Relaxed point defects in YGaO3 (Pnma)

Each is one defect in a periodic cell, named by the atoms that it adds and removes. Nearby atoms may have rearranged, and its site needn't be the most stable one. Unless it was free, the lattice is the bulk crystal's, which may come from another functional.

One interstitial H atom (Ga24HO72Y24, charge +1), loosely relaxed in r2SCAN+rVV10:
121
Lattice="0 10.4776 6.0562 0 10.4776 -6.0562 -11.5733 0 6.0562" pbc="T T T"
Ga -2.876 9.603 -3.553
O -0.997 9.614 -3.641
O -0.997 13.09 -3.642
O -2.714 6.105 -1.527
Y -0.223 6.108 -1.497
Y -5.997 9.596 -1.539
O -2.705 9.601 -1.532
Y -0.241 9.591 -1.488
O -2.706 13.103 -1.534
Y -0.241 13.113 -1.488
Y -0.224 16.595 -1.498
O -4.802 7.853 -0.615
O -4.791 11.352 -0.634
O -4.803 14.85 -0.615
Ga -2.927 4.361 -0.522
Ga -2.927 7.852 -0.517
Ga -2.914 11.352 -0.538
Ga -2.928 14.851 -0.516
O -1.048 4.36 -0.37
O -1.051 7.854 -0.368
O -1.041 11.352 -0.38
O -1.053 14.849 -0.368
O -1.048 18.342 -0.37
Ga -8.657 9.507 0.43
O -10.528 9.615 0.383
Ga -8.657 13.196 0.431
O -6.784 6.11 0.617
O -6.781 9.607 0.609
O -6.781 13.097 0.609
O -8.785 11.352 1.331
O -3.102 0.873 1.474
Y -5.572 4.369 1.527
O -3.094 4.369 1.49
O -8.876 7.841 1.516
Y -11.373 7.857 1.502
Y -5.584 7.86 1.525
O -3.096 7.867 1.501
Y -11.393 11.351 1.497
Y -5.501 11.352 1.487
O -3.082 11.352 1.487
Y -5.585 14.845 1.524
O -3.097 14.836 1.501
O -8.876 14.862 1.518
Y -5.571 18.333 1.527
O -3.093 18.335 1.49
H -7.981 11.351 1.926
O -1.001 6.105 2.415
O -1.001 9.604 2.417
O -1.001 13.099 2.417
O -1 16.598 2.415
Ga -2.876 2.623 2.502
Ga -2.879 6.117 2.511
Ga -2.878 9.601 2.513
Ga -2.878 13.102 2.513
Ga -2.878 16.587 2.51
O -4.745 2.621 2.657
O -4.753 6.122 2.657
O -4.762 9.621 2.664
O -4.762 13.083 2.664
O -4.752 16.582 2.658
O -4.746 20.082 2.658
O -7.009 11.351 3.272
O -6.835 0.874 3.412
O -6.829 4.38 3.399
O -6.852 7.877 3.401
O -6.851 14.826 3.402
O -6.829 18.323 3.399
Ga -8.708 4.389 3.545
Ga -8.714 7.842 3.545
Ga -8.713 14.861 3.545
Ga -8.709 18.314 3.545
O -10.578 7.875 3.648
O -10.56 11.353 3.633
O -10.577 14.828 3.649
O -10.589 4.372 3.654
Ga -8.769 11.352 3.963
O -8.494 2.648 4.531
Y -5.997 2.63 4.517
Y -6.001 6.119 4.532
O -2.715 6.12 4.529
Y -6.016 9.601 4.532
O -2.714 9.61 4.523
Y -6.016 13.102 4.533
O -2.715 13.092 4.523
Y -6.001 16.584 4.531
O -8.494 20.055 4.53
O -8.495 6.121 4.559
Y -0.223 9.606 4.555
Y -0.222 13.097 4.553
O -8.495 16.585 4.559
O -8.484 9.59 4.669
O -8.483 13.112 4.67
O -4.81 7.882 5.427
O -4.833 11.352 5.407
O -4.81 14.82 5.427
Ga -2.927 7.864 5.535
Ga -2.937 11.351 5.523
O -1.054 11.352 5.687
O -10.529 2.61 6.439
O -10.539 6.118 6.429
O -10.538 9.607 6.445
O -10.54 13.095 6.444
O -10.54 16.586 6.43
Ga -8.663 6.125 6.57
Ga -8.663 16.579 6.57
O -6.784 6.117 6.673
Ga -8.658 9.578 6.663
O -6.774 9.607 6.7
Ga -8.66 13.125 6.663
O -6.777 13.095 6.7
Y -11.372 4.371 7.558
O -8.882 7.847 7.607
Y -11.378 7.854 7.568
Y -11.377 11.352 7.571
O -8.88 11.351 7.612
Y -5.575 11.352 7.585
Y -11.378 14.847 7.568
O -8.882 14.857 7.608
Ga -8.708 11.352 9.608
O -10.59 7.853 9.71
O -10.582 11.351 9.717

One interstitial H atom (Ga24HO72Y24, charge -1), loosely relaxed in r2SCAN+rVV10:
121
Lattice="0 10.4776 6.0562 0 10.4776 -6.0562 -11.5733 0 6.0562" pbc="T T T"
O -0.994 9.623 -3.655
O -0.952 13.096 -3.733
Ga -2.877 9.628 -3.529
O -2.65 13.097 -1.733
O -2.707 6.139 -1.518
Y -0.218 6.122 -1.498
Y -5.991 9.616 -1.517
O -2.705 9.605 -1.533
Y -0.261 9.618 -1.497
Y -0.232 13.096 -1.541
Y -0.26 16.574 -1.496
Ga -2.926 4.358 -0.552
O -4.81 7.862 -0.603
O -4.8 11.351 -0.614
O -4.798 14.841 -0.615
Ga -2.925 7.887 -0.512
O -1.046 4.373 -0.386
O -1.045 7.863 -0.357
O -1.061 11.375 -0.364
Ga -2.932 11.514 -0.426
Ga -2.929 14.682 -0.427
O -1.058 14.817 -0.364
O -1.045 18.33 -0.357
O -10.527 9.598 0.367
Ga -8.656 9.605 0.522
Ga -8.645 13.096 0.516
H -3.098 13.096 0.488
O -6.799 6.106 0.628
O -6.783 9.603 0.627
O -6.771 13.096 0.628
O -3.097 0.875 1.463
Y -5.583 4.361 1.516
O -3.096 4.362 1.463
Y -5.587 7.841 1.536
O -3.094 7.824 1.509
Y -11.361 7.864 1.51
O -8.88 7.853 1.536
Y -5.539 11.327 1.542
Y -11.351 11.354 1.483
O -8.879 11.35 1.534
O -8.878 14.842 1.533
Y -5.539 14.866 1.542
Y -5.589 18.351 1.535
O -3.094 18.368 1.508
O -3.084 11.165 1.601
O -3.084 15.027 1.598
Ga -2.877 13.094 2.343
Ga -2.862 2.618 2.427
O -0.992 6.092 2.402
O -0.971 9.556 2.435
O -0.998 13.096 2.391
O -0.97 16.637 2.435
Ga -2.875 6.086 2.527
Ga -2.879 9.525 2.549
Ga -2.878 16.667 2.548
O -4.768 2.618 2.621
O -4.737 13.097 2.642
O -4.757 6.092 2.658
O -4.787 9.541 2.696
O -4.786 16.652 2.696
O -4.759 20.1 2.657
O -6.835 0.873 3.4
O -6.834 4.364 3.399
O -6.846 7.837 3.414
O -6.833 11.347 3.395
O -6.833 14.845 3.394
O -6.847 18.355 3.414
Ga -8.709 4.359 3.549
Ga -8.71 11.349 3.545
Ga -8.709 14.843 3.544
O -10.588 4.36 3.645
Ga -8.714 7.852 3.556
O -10.59 11.345 3.643
O -10.589 14.847 3.643
Ga -8.714 18.34 3.556
O -10.585 7.88 3.661
Y -5.99 2.618 4.529
Y -5.991 6.099 4.54
O -2.705 6.108 4.524
Y -6.022 9.593 4.538
O -2.708 9.577 4.54
O -8.498 13.096 4.547
Y -5.996 13.097 4.513
O -2.711 13.096 4.508
Y -0.25 13.097 4.54
Y -6.022 16.598 4.538
O -8.476 2.618 4.556
O -8.497 6.101 4.565
O -8.491 9.608 4.563
Y -0.218 9.592 4.558
O -8.49 16.585 4.563
O -8.497 20.091 4.566
O -4.811 11.345 5.424
O -4.809 14.847 5.424
Ga -2.925 7.828 5.543
O -4.809 7.852 5.453
Ga -2.927 11.358 5.504
O -1.047 11.342 5.67
O -10.518 2.618 6.394
O -10.526 6.116 6.423
O -10.546 9.606 6.422
O -10.546 13.096 6.418
O -10.545 16.587 6.423
Ga -8.655 6.11 6.577
Ga -8.674 9.61 6.576
Ga -8.675 13.096 6.565
Ga -8.673 16.582 6.576
O -6.782 6.111 6.682
O -6.799 9.61 6.685
O -6.797 13.096 6.655
Y -11.351 4.361 7.539
Y -11.361 7.851 7.565
O -8.881 7.862 7.592
Y -11.384 11.343 7.559
O -8.887 11.354 7.589
Y -5.584 11.354 7.574
Y -11.383 14.849 7.56
O -8.886 14.839 7.589
Ga -8.711 11.356 9.605
O -10.585 7.835 9.718
O -10.59 11.355 9.701
